Relaxed structures: P-6m2 MoC(10-11) on Fm-3m Mg2Ge(111)

6 cells of MoC(10-11) on 4 of Mg2Ge(111), with [10-1-2] along [1-21]; the film is strained by +2.8% and +2.7% in the plane and −1.7% along its normal. The learned potential PET-MAD placed the film on the substrate, for up to three pairs of terminations. DFT then relaxed up to 6 Å on each side of the interface, with the rest of the substrate held and the rest of the film rigid, and the same atoms of each slab alone.

The interface (42 C, 28 Ge, 56 Mg and 42 Mo atoms), relaxed in r2SCAN+rVV10:
168
Lattice="0 7.7679 0 -8.9696 0 0 0 0 50.4" pbc="T T F"
Mg -4.485 2.59 6.968
Mg -0.001 2.59 6.968
Mg -6.728 6.474 6.968
Mg -2.243 6.474 6.968
Ge -4.486 0 7.67
Ge -0.002 0 7.67
Ge -6.729 3.884 7.67
Ge -2.244 3.884 7.67
Mg -6.726 1.295 8.669
Mg -2.242 1.295 8.669
Mg -4.484 5.179 8.669
Mg 0.001 5.179 8.669
Mg -8.968 0 10.467
Mg -4.484 0 10.467
Mg -6.726 3.884 10.467
Mg -2.241 3.884 10.467
Ge -6.727 1.295 11.408
Ge -2.242 1.295 11.408
Ge -4.485 5.179 11.408
Ge 0 5.179 11.408
Mg -4.485 2.589 12.308
Mg 0 2.589 12.308
Mg -6.727 6.473 12.308
Mg -2.242 6.473 12.308
Mg -6.727 1.295 14.139
Mg -2.242 1.295 14.139
Mg -4.485 5.179 14.139
Mg 0 5.179 14.139
Ge -4.485 2.589 15.054
Ge 0 2.589 15.054
Ge -6.727 6.473 15.054
Ge -2.242 6.473 15.054
Mg -4.485 0 15.969
Mg 0 0 15.969
Mg -6.727 3.884 15.969
Mg -2.242 3.884 15.969
Mg -4.485 2.589 17.8
Mg 0 2.589 17.8
Mg -6.727 6.473 17.8
Mg -2.242 6.473 17.8
Ge -4.485 0 18.716
Ge 0 0 18.716
Ge -6.727 3.884 18.716
Ge -2.242 3.884 18.716
Mg -6.727 1.295 19.631
Mg -2.242 1.295 19.631
Mg -4.485 5.179 19.631
Mg 0 5.179 19.631
Mg -4.485 0 21.462
Mg 0 0 21.462
Mg -6.727 3.884 21.462
Mg -2.242 3.884 21.462
Ge -6.727 1.295 22.378
Ge -2.242 1.295 22.378
Ge -4.485 5.179 22.378
Ge 0 5.179 22.378
Mg -4.485 2.589 23.293
Mg 0 2.589 23.293
Mg -6.727 6.473 23.293
Mg -2.242 6.473 23.293
Mg -6.727 1.295 25.124
Mg -2.242 1.295 25.124
Mg -4.485 5.179 25.124
Mg 0 5.179 25.124
Ge -8.951 2.583 26.026
Ge -4.503 2.583 26.026
Ge -6.727 6.463 26.041
Ge -2.243 6.491 26.039
Mg -2.243 3.871 26.893
Mg -6.727 3.871 26.98
Mg -8.945 7.762 26.967
Mg -4.51 7.762 26.967
Mg -2.243 6.507 28.749
Mg -4.471 2.626 28.759
Mg -0.014 2.626 28.759
Mg -6.727 6.441 28.787
Ge -2.243 3.849 29.527
Ge -8.915 7.765 29.754
Ge -4.54 7.765 29.755
Ge -6.727 3.967 29.866
Mg -6.728 1.463 30.351
Mg -4.27 5.238 30.558
Mg -0.216 5.237 30.559
Mg -2.242 1.38 30.657
Mo -8.199 3.446 32.335
Mo -5.253 3.446 32.335
Mo -2.241 3.583 32.305
Mo -6.726 7.269 32.279
Mo -3.673 7.415 32.335
Mo -0.809 7.416 32.335
C -6.726 1.737 32.546
C -3.691 1.913 32.549
C -0.792 1.913 32.548
C -8.236 5.704 32.583
C -5.216 5.703 32.583
C -2.241 5.841 32.561
Mo -8.222 1.313 34.062
Mo -5.23 1.312 34.062
Mo -2.241 1.376 34.086
Mo -6.726 5.198 34.07
Mo -3.738 5.229 34.083
Mo -0.745 5.229 34.083
C -8.212 3.541 34.402
C -5.24 3.541 34.402
C -2.241 3.574 34.42
C -6.726 7.431 34.369
C -3.739 7.449 34.421
C -0.744 7.449 34.421
Mo -6.726 3.043 35.946
Mo -3.737 3.053 35.948
Mo -0.745 3.053 35.948
Mo -8.219 6.933 35.943
Mo -5.233 6.933 35.943
Mo -2.241 6.937 35.952
C -8.219 1.404 36.24
C -5.233 1.404 36.24
C -2.241 1.414 36.248
C -6.726 5.284 36.242
C -3.741 5.295 36.245
C -0.741 5.295 36.245
Mo -6.726 0.891 37.788
Mo -3.736 0.891 37.788
Mo -0.746 0.891 37.788
Mo -8.221 4.775 37.788
Mo -5.231 4.775 37.788
Mo -2.241 4.775 37.788
C -6.726 3.123 38.104
C -3.736 3.123 38.104
C -0.746 3.123 38.104
C -8.221 7.007 38.104
C -5.231 7.007 38.104
C -2.241 7.007 38.104
Mo -8.222 2.633 39.625
Mo -5.232 2.633 39.625
Mo -2.242 2.633 39.625
Mo -6.727 6.517 39.625
Mo -3.737 6.517 39.625
Mo -0.747 6.517 39.625
C -6.728 1.004 39.939
C -3.738 1.004 39.939
C -0.748 1.004 39.939
C -8.223 4.888 39.939
C -5.233 4.888 39.939
C -2.243 4.888 39.939
Mo -8.222 0.487 41.489
Mo -5.232 0.487 41.489
Mo -2.242 0.487 41.489
Mo -6.727 4.371 41.489
Mo -3.737 4.371 41.489
Mo -0.747 4.371 41.489
C -8.222 2.711 41.769
C -5.232 2.711 41.769
C -2.242 2.711 41.769
C -6.727 6.595 41.769
C -3.737 6.595 41.769
C -0.747 6.595 41.769
Mo -6.725 2.15 43.304
Mo -3.735 2.15 43.304
Mo -0.745 2.15 43.304
Mo -8.22 6.034 43.304
Mo -5.23 6.034 43.304
Mo -2.24 6.034 43.304
C -8.222 0.637 43.547
C -5.232 0.637 43.547
C -2.242 0.637 43.547
C -6.727 4.521 43.547
C -3.737 4.521 43.547
C -0.747 4.521 43.547

The strained slab of P-6m2 MoC(10-11) alone (42 C and 42 Mo atoms), relaxed in r2SCAN+rVV10:
84
Lattice="0 7.7679 0 -8.9696 0 0 0 0 25.6" pbc="T T F"
Mo -8.219 3.488 7.161
Mo -5.229 3.488 7.161
Mo -2.24 3.488 7.161
Mo -6.724 7.372 7.161
Mo -3.735 7.372 7.161
Mo -0.745 7.372 7.161
C -6.724 1.948 7.403
C -3.734 1.948 7.403
C -0.745 1.948 7.403
C -8.219 5.832 7.403
C -5.229 5.832 7.403
C -2.239 5.832 7.403
Mo -8.219 1.364 8.914
Mo -5.229 1.364 8.914
Mo -2.239 1.364 8.914
Mo -6.724 5.248 8.914
Mo -3.734 5.248 8.914
Mo -0.745 5.248 8.914
C -8.219 3.59 9.208
C -5.229 3.59 9.208
C -2.239 3.59 9.208
C -6.724 7.474 9.208
C -3.734 7.474 9.208
C -0.745 7.474 9.208
Mo -6.724 3.074 10.77
Mo -3.734 3.074 10.77
Mo -0.744 3.074 10.77
Mo -8.219 6.958 10.77
Mo -5.229 6.958 10.77
Mo -2.239 6.958 10.77
C -8.219 1.432 11.07
C -5.229 1.432 11.07
C -2.239 1.432 11.07
C -6.724 5.316 11.07
C -3.734 5.316 11.07
C -0.744 5.316 11.07
Mo -6.724 0.912 12.614
Mo -3.734 0.912 12.614
Mo -0.745 0.912 12.614
Mo -8.219 4.796 12.614
Mo -5.229 4.796 12.614
Mo -2.24 4.796 12.614
C -6.724 3.143 12.93
C -3.734 3.143 12.93
C -0.745 3.143 12.93
C -8.219 7.028 12.93
C -5.229 7.028 12.93
C -2.239 7.028 12.93
Mo -8.22 2.654 14.451
Mo -5.23 2.654 14.451
Mo -2.24 2.654 14.451
Mo -6.725 6.538 14.451
Mo -3.735 6.538 14.451
Mo -0.745 6.538 14.451
C -6.726 1.024 14.764
C -3.736 1.024 14.764
C -0.747 1.024 14.764
C -8.221 4.909 14.764
C -5.231 4.909 14.764
C -2.242 4.909 14.764
Mo -8.22 0.508 16.315
Mo -5.23 0.508 16.315
Mo -2.24 0.508 16.315
Mo -6.725 4.392 16.315
Mo -3.735 4.392 16.315
Mo -0.746 4.392 16.315
C -8.22 2.732 16.594
C -5.23 2.732 16.594
C -2.24 2.732 16.594
C -6.725 6.616 16.594
C -3.735 6.616 16.594
C -0.745 6.616 16.594
Mo -6.723 2.171 18.129
Mo -3.733 2.171 18.129
Mo -0.743 2.171 18.129
Mo -8.218 6.055 18.129
Mo -5.228 6.055 18.129
Mo -2.238 6.055 18.129
C -8.22 0.658 18.373
C -5.23 0.658 18.373
C -2.24 0.658 18.373
C -6.725 4.542 18.373
C -3.735 4.542 18.373
C -0.745 4.542 18.373
